Relaxed structures from a DFT study of a Si dangling bond (backed by two N and one O) near the interface of Si4O5N2 on Si(001)

They can include metastable forms and reference structures, such as a clean host or a free molecule. Learned potentials proposed many of the starting structures, and made any amorphous part.

A reaction's end (FH7N22O55Si154), relaxed in r2SCAN:
239
Lattice="11.5491 0 0 0 11.5491 0 -0.5436 -0.5228 28.8671" pbc="T T T"
O 10.913 7.282 0.164
O 0.403 11.339 0.31
O 3.312 11.314 0.335
Si 10.309 11.405 0.511
Si 2.202 3.546 0.648
Si 9.304 3.833 0.575
O 5.152 6.012 0.597
Si 4.952 11.236 0.645
Si 4.573 7.522 0.662
Si 5.199 3.273 0.827
Si 9.471 7.434 1.007
Si 2.272 7.579 1.018
Si 1.853 11.341 1.13
Si 9.564 1.779 1.815
O 5.551 8.057 1.851
Si 5.472 5.224 2.042
Si 1.793 5.514 2.018
Si 9.553 9.567 1.964
Si 5.489 1.45 2.141
Si 1.842 1.821 2.233
Si 9.38 5.505 2.234
Si 5.534 9.647 2.301
Si 1.82 9.412 2.385
Si 7.586 1.714 3.267
Si 11.357 1.854 3.412
Si 7.39 5.596 3.42
Si 11.406 5.551 3.429
Si 7.618 9.643 3.395
Si 3.647 5.551 3.506
Si 11.339 9.447 3.516
Si 3.699 1.719 3.633
Si 3.687 9.557 3.749
Si 7.497 3.643 4.738
Si 7.498 7.602 4.708
Si 7.583 -0.072 4.821
Si 11.355 7.491 4.814
Si 11.363 11.443 4.783
Si 3.698 3.681 4.918
Si 11.379 3.697 4.861
Si 3.696 7.503 4.877
Si 3.64 11.443 5.054
Si 9.407 7.527 6.138
Si 9.477 -0.108 6.193
Si 1.745 3.679 6.239
Si 5.643 3.669 6.217
Si 9.414 3.697 6.164
Si 1.733 7.529 6.189
Si 5.639 7.551 6.186
Si 5.657 11.424 6.222
Si 1.665 11.433 6.255
Si 9.418 5.627 7.542
Si 1.706 9.473 7.535
Si 9.443 9.476 7.508
Si 1.721 1.779 7.614
Si 5.624 1.765 7.594
Si 9.453 1.791 7.571
Si 1.742 5.626 7.579
Si 5.647 5.624 7.553
Si 5.615 9.479 7.551
Si 3.677 1.755 8.921
Si 7.535 1.761 8.943
Si 3.695 5.635 8.916
Si 7.531 5.631 8.949
Si 11.352 5.633 8.927
Si 3.646 9.498 8.87
Si 7.537 9.491 8.907
Si 11.355 9.486 8.903
Si 11.362 1.781 8.96
Si -0.177 -0.159 10.311
Si 3.656 -0.165 10.282
Si 7.522 -0.158 10.317
Si -0.177 3.699 10.295
Si 3.681 3.68 10.26
Si 7.519 3.684 10.275
Si -0.176 7.589 10.272
Si 3.657 7.6 10.253
Si 7.53 7.586 10.277
Si 1.768 3.665 11.636
Si 5.594 3.691 11.627
Si 9.434 3.651 11.616
Si 9.46 7.612 11.627
Si 5.582 7.668 11.605
Si 1.76 -0.165 11.686
Si 5.562 -0.154 11.658
Si 9.453 -0.149 11.681
Si 1.745 7.567 11.654
Si 9.477 5.621 12.841
Si 5.536 5.705 12.842
Si 5.559 1.765 13.013
Si 1.753 5.595 12.961
Si 1.741 1.762 13.059
Si 9.44 1.769 13.052
Si 1.799 9.47 13.079
Si 5.611 9.532 13.107
Si 9.444 9.501 13.072
Si 7.511 5.785 14.04
Si -0.217 5.448 14.247
Si 3.694 5.686 14.303
Si -0.191 1.719 14.44
Si 7.477 1.736 14.377
Si 3.671 1.818 14.434
Si -0.159 9.431 14.397
Si 3.71 9.469 14.525
Si 7.551 9.636 14.51
Si 7.324 3.869 15.284
Si -0.132 7.375 15.525
Si 7.519 7.562 15.585
Si 3.615 3.819 15.735
Si -0.198 -0.226 15.809
Si 3.728 -0.093 15.817
Si -0.265 3.625 15.835
Si 3.729 7.485 15.872
Si 7.617 -0.001 16.05
Si 9.064 3.875 16.745
Si 5.621 4.456 16.801
Si 9.476 7.103 16.768
Si 5.775 6.81 16.949
Si 1.678 6.894 16.926
Si 1.735 0.179 17.018
H 1.722 1.678 17.026
Si 1.71 4.383 17.052
Si 5.58 -0.032 17.304
N 9.272 5.447 17.404
Si 9.667 -0.025 17.481
O 8.305 2.779 17.783
O 1.355 7.863 18.223
O 5.387 10.112 18.199
N 5.656 1.356 18.422
O 6.039 3.965 18.35
N 9.752 7.654 18.408
O 10.219 1.131 18.545
O 2.021 3.706 18.524
O 6.277 6.986 18.508
O 9.454 10.253 18.469
Si 6.903 2.611 18.607
Si 9.683 6.027 18.939
Si 1.84 -0.041 19.353
O 11.12 5.476 19.442
Si 9.374 8.951 19.425
N 3.564 -0.093 19.544
O 3.411 8.68 19.537
Si 4.429 9.949 19.528
Si 1.802 8.395 19.678
Si 4.535 1.322 19.776
N 1.038 1.51 19.924
Si 7.126 7.069 19.889
Si 10.866 1.333 20.037
Si 1.927 3.052 20.009
N 7.79 8.67 20.024
O 7.404 2.322 20.112
N 8.476 5.932 20.123
N 1.186 10.007 20.061
N 3.48 2.529 20.569
O 1.347 7.128 20.673
O 7.551 -0.3 20.815
Si 0.436 5.73 20.797
O 10.366 9.041 20.761
O 5.398 9.716 20.803
O 10.617 0.011 20.927
O 10.159 2.51 20.923
O 1.312 4.325 20.909
H 6.132 6.837 20.937
Si 7 9.748 21.076
Si 7.03 1.185 21.232
Si -0.101 10.201 21.192
N 5.351 1.154 21.333
Si 9.01 5.656 21.729
N 10.749 5.865 22.026
F 2.842 0.438 22.051
Si 3.883 1.654 22.069
O 8.607 4.167 22.222
Si 9.22 2.679 22.265
O 7.97 1.658 22.461
H 0.706 2.929 22.563
O 8.097 6.706 22.557
O 7.296 9.276 22.612
O 0.518 10.352 22.696
O 1.512 2.777 23.069
Si 7.224 7.82 23.326
O 5.638 7.425 23.38
O 10.137 2.455 23.574
O 4.046 1.95 23.651
H 1.262 2.082 23.691
Si 10.972 6.16 23.719
H 1.206 4.644 23.816
O 10.807 7.747 24.065
Si 1.008 10.88 24.178
H 7.063 4.394 24.321
N 0.87 5.468 24.314
O 3.226 8.096 24.355
O 2.502 -0.076 24.458
O 9.649 5.536 24.451
O 0.063 0.59 24.594
Si 4.705 7.508 24.7
Si 3.618 1.005 24.939
N 7.839 7.747 24.926
Si 10.46 1.671 24.951
N 7.11 4.95 25.163
N 0.875 9.485 25.151
Si 8.388 6.081 25.316
Si 10.905 8.746 25.345
O 4.6 6.021 25.38
O 9.796 9.916 25.428
O 4.928 0.227 25.465
O 9.201 0.909 25.61
Si 2.199 8.505 25.564
N 5.381 8.609 25.838
O 10.989 2.784 25.981
Si 1.352 5.552 25.968
Si 7.061 8.818 26.049
N 7.281 10.537 26.046
O 3.054 1.958 26.121
Si 5.737 5.139 26.167
O 1.809 7.079 26.233
Si 8.905 11 26.255
O 2.48 4.471 26.402
Si 5.949 -0.1 26.692
O 10.871 7.903 26.719
O 2.964 9.379 26.677
N 5.108 3.666 26.796
N 8.87 6.139 26.944
Si 3.412 3.288 27.011
N 0.01 5.249 27.018
Si 4.459 9.092 27.191
O 6.503 1.288 27.324
Si -0.39 3.612 27.355
O 6.295 6.024 27.42
Si 10.458 6.499 27.427
O 7.463 8.366 27.564
O 9.241 11.003 27.843
Si 6.087 2.749 27.935
N 5.116 10.519 27.912
Si 7.63 6.778 27.953
O 0.731 2.814 28.191
O 4.378 7.874 28.232
O 9.901 3.588 28.336
O 7.441 3.445 28.479
H 1.209 7.308 28.532
N 3.197 2.978 28.727

A reaction's end (FH7N22O55Si154), relaxed in r2SCAN:
239
Lattice="11.5491 0 0 0 11.5491 0 -0.5436 -0.5228 28.8671" pbc="T T T"
O 10.92 7.292 0.158
O 0.414 11.349 0.311
O 3.322 11.326 0.34
Si 10.32 11.417 0.503
Si 9.309 3.844 0.56
O 5.157 6.018 0.6
Si 2.191 3.559 0.661
Si 4.584 7.529 0.665
Si 4.962 11.244 0.65
Si 5.185 3.276 0.837
Si 9.478 7.448 1.003
Si 2.281 7.588 1.014
Si 1.863 11.351 1.132
Si 9.568 1.79 1.807
O 5.548 8.057 1.87
Si 5.476 5.228 2.044
Si 1.8 5.528 2.025
Si 9.561 9.579 1.96
Si 5.491 1.454 2.149
Si 1.843 1.828 2.239
Si 9.4 5.514 2.223
Si 5.538 9.653 2.306
Si 1.827 9.42 2.383
Si 7.592 1.72 3.264
Si 11.356 1.859 3.412
Si 7.404 5.596 3.409
Si 11.414 5.561 3.432
Si 7.626 9.648 3.392
Si 3.654 5.559 3.51
Si 11.345 9.454 3.514
Si 3.7 1.724 3.639
Si 3.69 9.564 3.751
Si 7.502 3.648 4.734
Si 7.504 7.603 4.7
Si 7.585 -0.068 4.817
Si 11.358 7.5 4.814
Si 11.364 11.448 4.782
Si 3.699 3.687 4.919
Si 11.381 3.703 4.86
Si 3.698 7.51 4.879
Si 3.639 11.448 5.058
Si 9.408 7.531 6.135
Si 9.478 -0.106 6.192
Si 1.745 3.683 6.239
Si 5.646 3.672 6.214
Si 9.417 3.7 6.163
Si 1.735 7.534 6.19
Si 5.644 7.553 6.181
Si 5.659 11.426 6.22
Si 1.664 -0.113 6.257
Si 5.648 5.626 7.549
Si 9.417 5.63 7.538
Si 1.705 9.475 7.537
Si 5.616 9.48 7.547
Si 9.442 9.478 7.506
Si 1.72 1.782 7.614
Si 5.624 1.767 7.59
Si 9.453 1.793 7.569
Si 1.741 5.628 7.579
Si 3.678 1.755 8.919
Si 7.533 1.762 8.939
Si 3.696 5.635 8.912
Si 7.531 5.632 8.945
Si 11.35 5.634 8.924
Si 3.647 9.496 8.868
Si 7.535 9.491 8.904
Si 11.352 9.486 8.902
Si 11.36 1.782 8.958
Si -0.182 -0.16 10.309
Si 3.655 -0.166 10.279
Si 7.518 -0.158 10.313
Si -0.183 3.7 10.291
Si 3.681 3.68 10.257
Si 7.516 3.685 10.27
Si -0.181 7.589 10.27
Si 3.657 7.597 10.252
Si 7.526 7.585 10.274
Si 9.428 3.649 11.612
Si 1.764 3.666 11.628
Si 5.594 3.691 11.625
Si 1.741 7.563 11.649
Si 9.453 7.61 11.624
Si 5.58 7.663 11.606
Si 1.757 -0.168 11.68
Si 5.561 -0.157 11.657
Si 9.446 -0.152 11.677
Si 9.465 5.618 12.836
Si 5.534 5.7 12.846
Si 1.733 1.762 13.047
Si 5.558 1.763 13.009
Si 9.429 1.766 13.047
Si 1.746 5.592 12.958
Si 1.796 9.466 13.073
Si 5.61 9.527 13.106
Si 9.435 9.498 13.068
Si 7.508 5.774 14.05
Si -0.23 5.441 14.238
Si 3.687 5.686 14.301
Si -0.199 1.715 14.428
Si 7.471 1.729 14.38
Si 3.662 1.826 14.417
Si -0.165 9.422 14.385
Si 3.706 9.466 14.519
Si 7.546 9.627 14.515
Si 7.311 3.857 15.296
Si -0.144 7.368 15.514
Si 7.519 7.551 15.595
Si 3.598 3.817 15.73
Si -0.206 -0.234 15.792
Si 3.729 -0.084 15.793
Si -0.293 3.616 15.825
Si 3.726 7.484 15.871
Si 7.608 -0.01 16.056
Si 9.04 3.854 16.769
Si 5.6 4.449 16.802
Si 9.477 7.083 16.777
Si 1.667 6.888 16.906
Si 1.734 0.179 16.985
H 1.711 1.677 17.033
Si 1.678 4.387 17.023
Si 5.769 6.803 16.954
Si 5.562 -0.027 17.3
N 9.271 5.428 17.414
Si 9.67 -0.047 17.473
O 8.282 2.769 17.824
O 1.336 7.835 18.216
O 5.322 10.108 18.158
O 6.007 3.953 18.349
N 5.632 1.335 18.443
N 9.772 7.63 18.415
O 10.233 1.107 18.533
O 1.952 3.727 18.51
O 6.276 6.977 18.511
O 9.481 10.23 18.463
Si 6.867 2.603 18.634
Si 9.688 6.004 18.949
Si 1.83 -0.082 19.305
Si 9.391 8.931 19.425
O 11.119 5.435 19.457
O 3.393 8.659 19.52
Si 4.41 9.927 19.516
N 3.536 -0.113 19.599
Si 1.789 8.367 19.668
Si 4.51 1.312 19.802
N 1.036 1.492 19.93
Si 7.133 7.069 19.89
Si 10.848 1.313 20.036
Si 1.92 3.071 19.986
N 7.806 8.668 20.011
N 1.17 9.984 20.035
N 8.475 5.922 20.129
O 7.322 2.336 20.155
N 3.482 2.564 20.528
O 1.343 7.102 20.669
O 5.421 9.66 20.734
O 7.51 -0.286 20.827
Si 0.431 5.704 20.812
O 10.371 9.021 20.77
O 10.634 -0.006 20.939
O 10.105 2.481 20.885
H 6.141 6.846 20.942
O 1.32 4.299 20.953
Si 7.002 9.741 21.063
Si -0.093 10.175 21.196
Si 6.973 1.187 21.278
N 5.283 1.143 21.376
H 1.783 1.033 21.49
Si 9.005 5.641 21.736
N 10.744 5.864 22.03
Si 3.811 1.699 22.091
O 2.402 0.869 22.227
O 8.619 4.151 22.232
Si 9.223 2.657 22.265
O 7.951 1.659 22.481
O 8.092 6.687 22.568
O 7.31 9.258 22.591
O 0.553 10.316 22.69
F 4.575 10.31 23.127
Si 7.222 7.816 23.322
O 5.641 7.41 23.386
O 10.178 2.423 23.54
O 4.038 2.008 23.68
Si 10.963 6.162 23.719
H 3.82 10.398 23.674
H 1.215 4.682 23.767
O 10.818 7.749 24.061
Si 1.063 10.884 24.161
H 7.066 4.391 24.337
N 0.865 5.46 24.312
O 3.228 8.101 24.375
O 2.61 -0.174 24.511
O 9.648 5.541 24.462
O 0.139 0.582 24.594
Si 4.715 7.521 24.708
Si 10.538 1.666 24.919
N 7.84 7.758 24.923
Si 3.631 1.047 24.963
N 0.894 9.488 25.146
N 7.107 4.958 25.172
Si 8.383 6.092 25.319
Si 10.92 8.755 25.336
O 4.599 6.036 25.397
O 9.805 9.916 25.416
O 4.961 0.323 25.514
O 9.272 0.916 25.597
Si 2.2 8.502 25.587
N 5.39 8.63 25.839
O 11.055 2.793 25.945
Si 1.346 5.546 25.971
Si 7.074 8.842 26.042
N 7.301 10.564 26.048
O 3.017 1.969 26.139
Si 5.735 5.146 26.178
O 1.803 7.071 26.235
Si 8.934 11.018 26.242
O 2.48 4.477 26.408
Si 5.98 -0.07 26.716
O 10.88 7.911 26.711
O 2.97 9.361 26.708
N 5.104 3.668 26.806
N 8.869 6.155 26.945
Si 3.405 3.294 27.026
N 0 5.25 27.011
Si 4.478 9.102 27.2
Si -0.395 3.607 27.333
O 6.55 1.303 27.375
O 6.296 6.034 27.427
Si 10.458 6.51 27.421
O 7.467 8.383 27.559
O 9.264 11.012 27.833
N 5.131 10.534 27.918
Si 6.084 2.762 27.956
Si 7.63 6.796 27.952
O 0.706 2.832 28.216
O 4.416 7.887 28.247
O 9.854 3.55 28.258
O 7.407 3.493 28.53
H 1.212 7.312 28.53
N 3.184 2.987 28.738

A reaction's end (FH7N22O55Si154), relaxed in r2SCAN:
239
Lattice="11.5491 0 0 0 11.5491 0 -0.5436 -0.5228 28.8671" pbc="T T T"
O 10.916 7.284 0.138
O 0.399 11.339 0.304
O 3.309 11.312 0.333
Si 10.305 11.41 0.507
Si 2.202 3.546 0.647
Si 9.307 3.83 0.567
O 5.152 6.014 0.593
Si 4.95 11.237 0.643
Si 4.569 7.522 0.658
Si 5.2 3.275 0.827
Si 9.479 7.434 0.996
Si 2.27 7.578 1.023
Si 1.849 11.341 1.126
Si 9.564 1.78 1.815
O 5.55 8.059 1.846
Si 5.475 5.227 2.038
Si 1.794 5.512 2.021
Si 9.555 9.566 1.958
Si 5.488 1.45 2.139
Si 1.84 1.82 2.231
Si 9.388 5.505 2.224
Si 5.533 9.648 2.299
Si 1.819 9.414 2.385
Si 7.585 1.714 3.265
Si 11.356 1.854 3.412
Si 11.407 5.55 3.429
Si 7.396 5.598 3.412
Si 7.62 9.641 3.39
Si 3.65 5.551 3.505
Si 11.338 9.448 3.515
Si 3.698 1.718 3.631
Si 3.687 9.557 3.748
Si 7.498 3.645 4.734
Si 7.5 7.601 4.705
Si 7.584 -0.074 4.817
Si 11.355 7.491 4.812
Si 11.362 11.443 4.782
Si 3.698 3.68 4.916
Si 11.378 3.697 4.862
Si 3.696 7.503 4.876
Si 3.64 11.443 5.053
Si 9.407 7.527 6.137
Si 9.477 -0.109 6.193
Si 1.745 3.68 6.238
Si 5.644 3.669 6.214
Si 9.414 3.697 6.164
Si 1.733 7.529 6.188
Si 5.64 7.551 6.183
Si 5.657 11.423 6.22
Si 1.665 11.432 6.254
Si 9.417 5.626 7.541
Si 1.706 9.472 7.534
Si 5.615 9.478 7.55
Si 9.443 9.476 7.509
Si 1.721 1.779 7.613
Si 5.625 1.765 7.592
Si 9.452 1.791 7.571
Si 1.742 5.626 7.579
Si 5.646 5.624 7.552
Si 3.677 1.754 8.919
Si 7.534 1.761 8.943
Si 3.695 5.634 8.914
Si 7.53 5.631 8.948
Si 11.351 5.632 8.926
Si 3.646 9.497 8.868
Si 7.536 9.49 8.907
Si 11.355 9.486 8.903
Si 11.362 1.781 8.959
Si -0.178 -0.159 10.311
Si 3.655 -0.166 10.281
Si 7.521 -0.158 10.318
Si -0.178 3.699 10.294
Si 3.68 3.68 10.259
Si 7.518 3.684 10.275
Si -0.177 7.589 10.272
Si 3.657 7.599 10.252
Si 7.529 7.585 10.278
Si 1.767 3.664 11.635
Si 5.593 3.691 11.627
Si 9.433 3.651 11.616
Si 9.459 7.611 11.628
Si 5.58 7.667 11.606
Si 1.76 -0.165 11.686
Si 5.561 -0.154 11.658
Si 9.452 -0.149 11.681
Si 1.744 7.565 11.654
Si 9.476 5.62 12.843
Si 5.533 5.703 12.844
Si 5.557 1.765 13.013
Si 1.752 5.594 12.962
Si 1.741 1.762 13.06
Si 9.438 1.769 13.052
Si 1.799 9.469 13.079
Si 5.609 9.531 13.108
Si 9.443 9.5 13.073
Si 7.509 5.784 14.041
Si -0.218 5.446 14.249
Si 3.691 5.684 14.307
Si -0.192 1.719 14.441
Si 7.475 1.736 14.376
Si 3.67 1.819 14.435
Si -0.158 9.428 14.396
Si 3.708 9.47 14.527
Si 7.549 9.638 14.511
Si 7.322 3.867 15.285
Si -0.132 7.372 15.527
Si 7.516 7.562 15.585
Si 3.612 3.818 15.742
Si -0.196 -0.229 15.806
Si 3.727 -0.091 15.82
Si -0.266 3.623 15.839
Si 3.726 7.484 15.873
Si 7.614 0.001 16.051
Si 9.062 3.872 16.745
Si 5.62 4.456 16.803
Si 9.473 7.102 16.766
Si 5.772 6.81 16.949
Si 1.676 6.889 16.93
Si 1.733 0.185 17.02
H 1.716 1.684 17.02
Si 1.708 4.377 17.065
Si 5.578 -0.026 17.309
N 9.266 5.446 17.402
Si 9.668 -0.028 17.473
O 8.304 2.778 17.785
O 1.354 7.86 18.227
O 5.387 10.117 18.203
N 5.652 1.361 18.426
O 6.041 3.969 18.352
N 9.745 7.652 18.407
O 10.227 1.126 18.534
O 2.014 3.699 18.537
O 6.27 6.988 18.51
O 9.449 10.252 18.463
Si 6.901 2.613 18.61
Si 9.675 6.025 18.936
Si 1.84 -0.032 19.356
O 11.113 5.474 19.437
Si 9.372 8.953 19.423
N 3.564 -0.087 19.547
O 3.41 8.686 19.54
Si 4.428 9.956 19.532
Si 1.8 8.405 19.677
Si 4.533 1.329 19.785
N 1.036 1.513 19.936
Si 7.123 7.072 19.888
Si 10.865 1.333 20.03
Si 1.922 3.06 20.035
N 7.789 8.671 20.024
O 7.401 2.326 20.116
N 8.469 5.928 20.123
N 1.183 10.014 20.053
N 3.477 2.531 20.584
O 1.343 7.141 20.68
O 7.551 -0.297 20.823
Si 0.431 5.738 20.787
O 10.366 9.044 20.755
O 5.398 9.717 20.807
O 10.613 0.013 20.924
O 10.147 2.51 20.9
O 1.334 4.362 20.912
H 6.133 6.842 20.942
Si 7 9.75 21.077
Si 7.029 1.19 21.238
Si -0.101 10.204 21.188
N 5.351 1.158 21.337
Si 9.012 5.653 21.724
N 10.747 5.892 22.017
F 2.856 0.422 22.058
Si 3.879 1.651 22.083
O 8.639 4.164 22.24
Si 9.238 2.669 22.261
O 7.974 1.665 22.463
O 8.096 6.685 22.573
O 7.301 9.268 22.61
O 0.529 10.352 22.685
H 0.649 2.395 22.816
O 1.539 2.627 23.104
Si 7.224 7.814 23.325
O 5.635 7.425 23.375
O 10.18 2.404 23.547
H 1.423 3.52 23.462
O 4.071 1.95 23.659
H 1.682 5.815 23.724
Si 10.952 6.207 23.705
O 10.726 7.8 23.995
Si 1.015 10.868 24.175
H 7.076 4.374 24.316
N 0.89 5.545 24.307
O 3.214 8.05 24.359
O 2.506 -0.103 24.466
O 9.693 5.535 24.487
O 0.015 0.494 24.647
Si 4.71 7.499 24.702
Si 3.591 1.012 24.934
Si 10.476 1.635 24.944
N 7.833 7.738 24.927
N 0.876 9.445 25.124
N 7.123 4.936 25.155
Si 8.392 6.075 25.313
Si 10.887 8.748 25.311
O 4.61 6 25.359
O 9.782 9.91 25.45
O 4.909 0.235 25.472
O 9.181 0.918 25.602
Si 2.199 8.493 25.579
N 5.376 8.602 25.837
O 10.994 2.761 25.968
Si 1.355 5.563 25.994
Si 7.059 8.818 26.047
N 7.27 10.537 26.043
O 3.045 1.959 26.128
Si 5.745 5.125 26.159
O 1.871 7.068 26.291
Si 8.892 11.011 26.254
O 2.484 4.474 26.403
Si 5.937 -0.096 26.686
O 10.883 7.858 26.656
O 2.967 9.396 26.663
N 5.11 3.659 26.793
N 8.858 6.129 26.943
Si 3.412 3.285 27.011
N -0.007 5.228 26.979
Si 4.456 9.096 27.189
O 6.503 1.284 27.326
Si -0.392 3.588 27.338
O 6.29 6.023 27.408
Si 10.448 6.484 27.404
O 7.46 8.363 27.561
O 9.228 11.018 27.844
Si 6.087 2.744 27.934
N 5.115 10.518 27.912
Si 7.622 6.775 27.951
O 0.735 2.816 28.187
O 4.367 7.877 28.227
O 9.9 3.578 28.32
O 7.44 3.446 28.478
H 1.197 7.305 28.541
N 3.198 2.982 28.728

A reaction's end (FH7N22O55Si154), relaxed in r2SCAN:
239
Lattice="11.5491 0 0 0 11.5491 0 -0.5436 -0.5228 28.8671" pbc="T T T"
O 10.912 7.283 0.161
O 0.396 11.347 0.296
O 3.304 11.322 0.324
Si 10.301 11.415 0.497
Si 2.191 3.549 0.648
Si 9.298 3.838 0.578
O 5.149 6.017 0.596
Si 4.946 11.249 0.634
Si 4.57 7.526 0.663
Si 5.192 3.275 0.832
Si 9.47 7.442 1.006
Si 2.269 7.583 1.016
Si 1.845 11.348 1.12
Si 9.559 1.783 1.812
O 5.548 8.065 1.85
Si 5.469 5.228 2.042
Si 1.787 5.518 2.017
Si 9.55 9.576 1.957
Si 5.483 1.452 2.142
Si 1.833 1.823 2.23
Si 9.373 5.512 2.233
Si 5.531 9.658 2.293
Si 1.815 9.419 2.377
Si 7.582 1.718 3.265
Si 11.35 1.856 3.412
Si 7.385 5.602 3.42
Si 11.4 5.556 3.427
Si 7.615 9.65 3.389
Si 3.642 5.556 3.504
Si 11.335 9.453 3.512
Si 3.691 1.722 3.632
Si 3.683 9.565 3.741
Si 7.493 3.647 4.736
Si 7.494 7.609 4.705
Si 7.58 -0.069 4.819
Si 11.351 7.497 4.81
Si 11.359 11.446 4.782
Si 3.693 3.684 4.915
Si 11.374 3.701 4.858
Si 3.693 7.511 4.871
Si 3.635 11.446 5.053
Si 9.403 7.532 6.135
Si 9.473 -0.106 6.193
Si 1.741 3.683 6.236
Si 5.639 3.672 6.214
Si 9.411 3.7 6.163
Si 1.73 7.534 6.184
Si 5.635 7.556 6.182
Si 5.653 11.426 6.22
Si 1.662 -0.114 6.254
Si 5.644 5.628 7.549
Si 9.414 5.63 7.538
Si 1.704 9.475 7.534
Si 5.612 9.482 7.55
Si 9.44 9.479 7.508
Si 1.719 1.782 7.612
Si 5.621 1.768 7.592
Si 9.45 1.794 7.57
Si 1.74 5.63 7.574
Si 3.675 1.757 8.919
Si 7.532 1.764 8.942
Si 3.694 5.637 8.912
Si 7.528 5.634 8.945
Si 11.35 5.636 8.921
Si 3.644 9.499 8.869
Si 7.534 9.492 8.907
Si 11.353 9.487 8.902
Si 11.36 1.783 8.958
Si -0.178 -0.158 10.309
Si 3.656 -0.164 10.281
Si 7.52 -0.156 10.317
Si -0.178 3.703 10.29
Si 3.681 3.683 10.257
Si 7.517 3.688 10.274
Si -0.177 7.59 10.269
Si 3.657 7.599 10.251
Si 7.528 7.586 10.277
Si 1.767 3.667 11.631
Si 5.593 3.694 11.627
Si 9.434 3.654 11.612
Si 9.459 7.611 11.625
Si 5.58 7.667 11.606
Si 1.76 -0.165 11.684
Si 5.561 -0.154 11.659
Si 9.453 -0.149 11.678
Si 1.744 7.565 11.651
Si 9.478 5.62 12.841
Si 5.533 5.705 12.848
Si 5.558 1.767 13.012
Si 9.443 1.772 13.047
Si 1.752 5.594 12.96
Si 1.741 1.764 13.053
Si 1.802 9.468 13.076
Si 5.611 9.53 13.107
Si 9.445 9.499 13.068
Si 7.513 5.784 14.042
Si -0.216 5.444 14.249
Si 3.689 5.688 14.31
Si -0.188 1.718 14.436
Si 7.48 1.738 14.369
Si 3.667 1.821 14.431
Si -0.156 9.427 14.391
Si 3.71 9.47 14.526
Si 7.553 9.632 14.508
Si 7.328 3.867 15.286
Si -0.129 7.373 15.522
Si 7.525 7.559 15.59
Si 3.609 3.819 15.74
Si -0.189 -0.23 15.799
Si 3.721 -0.088 15.812
Si -0.262 3.618 15.837
Si 3.724 7.487 15.88
Si 7.622 0 16.038
Si 9.068 3.865 16.748
Si 5.619 4.453 16.797
Si 9.485 7.091 16.77
Si 5.774 6.807 16.945
Si 1.67 6.896 16.938
Si 1.733 0.173 17.028
H 1.719 1.673 17.031
Si 1.706 4.388 17.064
Si 5.585 -0.028 17.283
N 9.288 5.435 17.406
Si 9.673 -0.038 17.462
O 8.305 2.777 17.79
O 5.409 10.098 18.149
O 1.327 7.845 18.242
O 6.036 3.962 18.346
N 5.665 1.349 18.417
N 9.775 7.636 18.41
O 9.466 10.234 18.447
O 10.22 1.122 18.517
O 2.011 3.737 18.549
O 6.281 6.975 18.504
Si 6.9 2.61 18.608
Si 9.705 6.01 18.941
Si 1.848 -0.047 19.37
Si 9.392 8.941 19.414
N 3.584 -0.111 19.489
O 11.136 5.445 19.454
O 3.415 8.669 19.456
Si 4.44 9.929 19.47
Si 1.813 8.386 19.687
Si 4.541 1.304 19.768
N 1.032 1.514 19.9
Si 7.141 7.06 19.878
Si 10.865 1.333 20.012
Si 1.924 3.042 20.018
N 7.808 8.659 20.008
O 7.38 2.328 20.12
N 8.487 5.919 20.119
N 1.193 9.999 20.073
N 3.478 2.504 20.568
O 1.369 7.102 20.681
O 5.415 9.7 20.742
O 7.563 -0.306 20.806
Si 0.452 5.705 20.81
O 10.371 9.035 20.756
O 10.615 0.007 20.895
O 10.132 2.503 20.877
H 6.149 6.834 20.931
O 1.329 4.297 20.969
Si 7.007 9.74 21.044
Si 7.035 1.176 21.234
Si -0.106 10.203 21.19
N 5.352 1.115 21.339
Si 9.012 5.639 21.724
O 2.72 0.4 21.983
Si 3.857 1.57 22.049
N 10.749 5.866 22.024
O 8.625 4.152 22.227
F 3.031 9.27 22.218
H 2.963 11.037 22.201
Si 9.247 2.663 22.25
O 7.986 1.649 22.455
O 8.09 6.683 22.56
O 7.276 9.258 22.587
O 0.442 10.36 22.721
H 3.136 8.761 23.034
Si 7.218 7.809 23.309
O 5.624 7.416 23.383
O 10.178 2.43 23.546
O 3.913 1.983 23.625
H 1.264 4.74 23.731
Si 10.954 6.154 23.712
O 10.781 7.738 24.065
Si 0.985 10.887 24.184
H 7.074 4.365 24.342
N 0.86 5.465 24.31
O 3.231 8.074 24.367
O 2.509 -0.137 24.483
O 9.645 5.524 24.459
O 0.066 0.567 24.669
Si 4.734 7.484 24.729
Si 3.572 1.013 24.929
Si 10.477 1.673 24.937
N 7.824 7.744 24.915
N 0.868 9.463 25.137
N 7.105 4.946 25.169
Si 8.382 6.08 25.314
Si 10.889 8.741 25.338
O 4.923 0.269 25.428
O 4.595 6.009 25.401
O 9.782 9.909 25.432
O 9.196 0.919 25.587
Si 2.173 8.499 25.593
N 5.378 8.614 25.838
O 10.966 2.8 25.976
Si 1.346 5.534 25.968
Si 7.065 8.829 26.039
N 7.271 10.548 26.027
O 3.035 1.948 26.135
Si 5.741 5.124 26.183
O 1.826 7.058 26.233
Si 8.898 11.017 26.239
O 2.478 4.459 26.391
Si 5.935 -0.084 26.663
O 10.881 7.901 26.715
O 2.961 9.368 26.681
N 5.101 3.657 26.802
N 8.867 6.15 26.94
Si 3.404 3.278 27.017
N 0.005 5.249 27.011
Si 4.46 9.098 27.196
O 6.498 1.29 27.314
Si -0.402 3.611 27.352
O 6.296 6.025 27.424
Si 10.456 6.501 27.425
O 7.459 8.374 27.553
O 9.228 11.018 27.83
Si 6.082 2.742 27.941
N 5.103 10.537 27.892
Si 7.629 6.788 27.952
O 0.726 2.819 28.186
O 4.386 7.878 28.232
O 9.897 3.603 28.343
O 7.437 3.443 28.477
H 1.205 7.308 28.529
N 3.19 2.981 28.731
